Relaxed point defects in Y2VPO8 (I-4m2)

Each is one defect in a periodic cell, named by the atoms that it adds and removes. Nearby atoms may have rearranged, and its site needn't be the most stable one. Unless it was free, the lattice is the bulk crystal's, which may come from another functional.

S in place of one P atom (O48P5SV6Y12, charge -1), loosely relaxed in r2SCAN:
72
Lattice="7.0298 -7.0298 0 3.5149 -3.5149 9.2309 -3.5149 -10.5446 3.077" pbc="T T T"
O 4.719 -7.034 0.557
O 2.159 -3.547 1.12
P 3.518 -7.036 1.532
Y 0.004 -3.513 1.544
O -0.022 -8.33 1.99
O 7.003 -8.317 1.961
O -0.039 -5.734 1.965
O 3.492 -12.849 2.47
O 3.548 -8.237 2.506
O 3.513 -5.829 2.482
Y 3.558 -10.518 3.094
V -0.043 -7.022 3.096
O 5.819 -10.529 3.635
O 1.206 -10.559 3.714
O -1.222 -10.477 3.657
O 1.199 -3.545 3.657
O 1.262 -14.27 3.902
O 5.701 -14.051 4.22
O 1.276 -7.013 4.186
O 5.734 -6.963 4.203
P 7.025 -10.555 4.601
P -0.032 -10.515 4.64
Y 3.502 -6.999 4.606
Y 3.382 -13.993 4.652
O 3.508 -16.257 5.042
O 3.689 -11.77 4.998
O 3.585 -4.805 5.008
O 3.511 -9.204 5.077
O 6.993 -11.764 5.569
O -0.125 -11.712 5.584
O 0.001 -9.298 5.591
O 7.026 -9.346 5.554
V 3.505 -17.554 6.141
Y 0.053 -14.023 6.083
Y 7.044 -7.051 6.148
Y 6.998 -14.066 6.173
O 2.038 -13.558 6.17
V 3.536 -10.536 6.156
O 2.269 -7.008 6.733
O 4.688 -7.009 6.714
O 4.629 -14.158 6.818
O 4.816 -17.571 7.235
O 9.263 -10.584 7.239
O 2.218 -10.588 7.253
O 4.819 -10.542 7.286
Y 0.004 -10.556 7.696
Y 7.043 -10.564 7.67
P 3.489 -7.022 7.685
S 3.488 -14.277 7.859
O 6.859 -8.388 8.007
O 7.006 -12.767 8.125
O 7.021 -15.369 8.155
O -0.018 -12.74 8.158
O 3.488 -8.244 8.631
O 3.614 -12.975 8.731
O 3.503 -5.818 8.652
O 4.008 -15.336 8.921
V 0.037 -14.067 9.212
Y 3.507 -10.574 9.233
V 6.904 -7.112 9.155
V 7.019 -14.056 9.251
O 5.818 -17.621 9.804
O 5.814 -10.577 9.816
O 1.211 -10.534 9.798
O 1.348 -14.073 10.318
O 8.348 -14.046 10.32
O 5.783 -13.983 10.428
P 7.028 -17.589 10.764
Y 3.566 -14.085 10.852
O 3.426 -16.296 11.209
O 7.06 -18.808 11.698
Y 0.005 -14.04 12.286

S in place of one P atom (O48P5SV6Y12, charge -3, atomic moments summing to 1.8 μB), loosely relaxed in r2SCAN:
72
Lattice="7.0298 -7.0298 0 3.5149 -3.5149 9.2309 -3.5149 -10.5446 3.077" pbc="T T T"
O 4.699 -7.016 0.556
O 2.106 -3.542 1.064
P 3.506 -7.04 1.531
Y -0.123 -3.463 1.528
O 7.003 -8.331 1.878
O -0.071 -8.314 1.984
O -0.017 -5.707 1.977
O 3.55 -8.226 2.511
O 3.483 -5.819 2.46
O 3.534 -12.872 2.554
Y 3.509 -17.564 3.088
Y 3.549 -10.576 3.07
V -0.038 -7.007 3.097
O 1.188 -3.494 3.638
O -1.214 -10.552 3.679
O 1.196 -10.586 3.749
O 5.805 -10.518 3.692
O 1.231 -14.026 3.958
O 1.319 -7.037 4.143
O 5.721 -14.033 4.216
O 5.745 -7.003 4.277
P 7.04 -10.539 4.608
Y 3.579 -7.019 4.589
P -0.03 -10.551 4.671
Y 3.338 -14.095 4.788
O 3.567 -16.288 4.948
O 3.582 -11.834 5.073
O 3.489 -9.231 5.073
O 3.472 -4.833 5.055
O 7.052 -11.761 5.546
O -0.082 -11.743 5.626
O 7.047 -9.352 5.591
O -0.025 -9.322 5.587
V 3.533 -17.567 6.148
Y 0.045 -14.052 6.099
Y 7.056 -7.063 6.121
V 3.516 -10.545 6.17
Y 0.119 -7.029 6.15
O 2.048 -14.06 6.416
O 4.773 -14.033 6.701
O 2.346 -7.055 6.668
O 4.742 -7.062 6.745
O 4.838 -17.586 7.344
O 2.218 -10.598 7.293
O 4.825 -10.518 7.278
O 9.264 -10.54 7.258
Y 7.053 -10.595 7.672
Y -0.025 -10.514 7.735
P 3.516 -7.048 7.669
O 7.122 -15.365 8.04
O 7.118 -12.75 8.029
O 6.951 -8.374 8.067
S 4.624 -14.037 8.2
O -0.019 -12.737 8.166
O 3.478 -8.256 8.628
O 3.485 -5.83 8.601
O 3.788 -15.206 8.685
O 3.798 -12.853 8.696
V 0.031 -14.064 9.222
V 6.876 -14.061 9.218
V 6.889 -7.048 9.152
Y 3.511 -10.512 9.253
O 5.799 -10.6 9.816
O 1.216 -10.533 9.839
O 5.826 -17.531 9.854
O 1.348 -14.065 10.329
O 8.263 -14.078 10.399
O 5.696 -14.048 10.585
P 7.038 -17.573 10.815
Y 3.522 -14.063 10.913
O 3.369 -16.275 11.123
O 7.023 -18.82 11.7

S in place of one P atom (O48P5SV6Y12, charge -2, atomic moments summing to 0.9 μB), loosely relaxed in r2SCAN:
72
Lattice="7.0298 -7.0298 0 3.5149 -3.5149 9.2309 -3.5149 -10.5446 3.077" pbc="T T T"
O 4.729 -7.009 0.57
O 2.103 -3.535 1.068
P 3.52 -7.036 1.532
Y -0.124 -3.512 1.532
O -0.063 -8.321 1.99
O 7 -8.33 1.966
O -0.032 -5.725 1.975
O 3.518 -12.883 2.538
O 3.556 -8.223 2.512
O 3.491 -5.819 2.469
Y 3.543 -10.571 3.069
V -0.052 -7.018 3.106
O 1.183 -3.502 3.633
O 1.185 -10.571 3.746
O -1.236 -10.544 3.695
O 5.8 -10.525 3.686
O 1.224 -14.027 3.956
O 5.705 -14.045 4.221
O 1.306 -7.034 4.156
O 5.749 -6.991 4.198
P 7.035 -10.535 4.605
Y 3.532 -7.014 4.583
P -0.036 -10.544 4.674
Y 3.33 -14.054 4.785
O 3.57 -16.295 5.032
O 3.569 -11.822 5.067
O 3.499 -9.219 5.075
O 3.483 -4.826 5.056
O 7.043 -11.75 5.553
O -0.074 -11.737 5.63
O -0.025 -9.315 5.594
O 7.04 -9.329 5.57
V 3.529 -17.573 6.148
Y 0.037 -14.047 6.094
Y 7.059 -7.06 6.146
V 3.524 -10.535 6.167
Y 0.112 -7.024 6.165
O 2.042 -14.068 6.406
O 4.76 -14.04 6.69
O 2.352 -7.035 6.68
O 4.746 -7.036 6.716
O 9.274 -10.542 7.247
O 4.831 -17.581 7.259
O 2.233 -10.587 7.298
O 4.832 -10.531 7.27
Y 7.058 -10.599 7.673
Y 0.02 -10.502 7.73
P 3.534 -7.032 7.669
O 7.118 -15.379 8.046
O 7.124 -12.741 8.034
O 6.944 -8.369 8.064
S 4.607 -14.051 8.189
O -0.025 -12.737 8.159
O 3.512 -8.245 8.621
O 3.516 -5.819 8.619
O 3.785 -15.234 8.671
O 3.779 -12.876 8.695
V 0.036 -14.058 9.213
V 6.882 -14.058 9.226
V 6.885 -7.049 9.159
Y 3.527 -10.524 9.254
O 5.819 -17.571 9.835
O 1.209 -10.571 9.845
O 5.821 -10.59 9.809
O 1.347 -14.057 10.326
O 8.278 -14.065 10.39
O 5.699 -14.052 10.6
P 7.026 -17.594 10.814
Y 3.537 -14.066 10.916
O 3.372 -16.28 11.126
O 7.006 -18.829 11.729
Y -0.002 -14.052 12.289
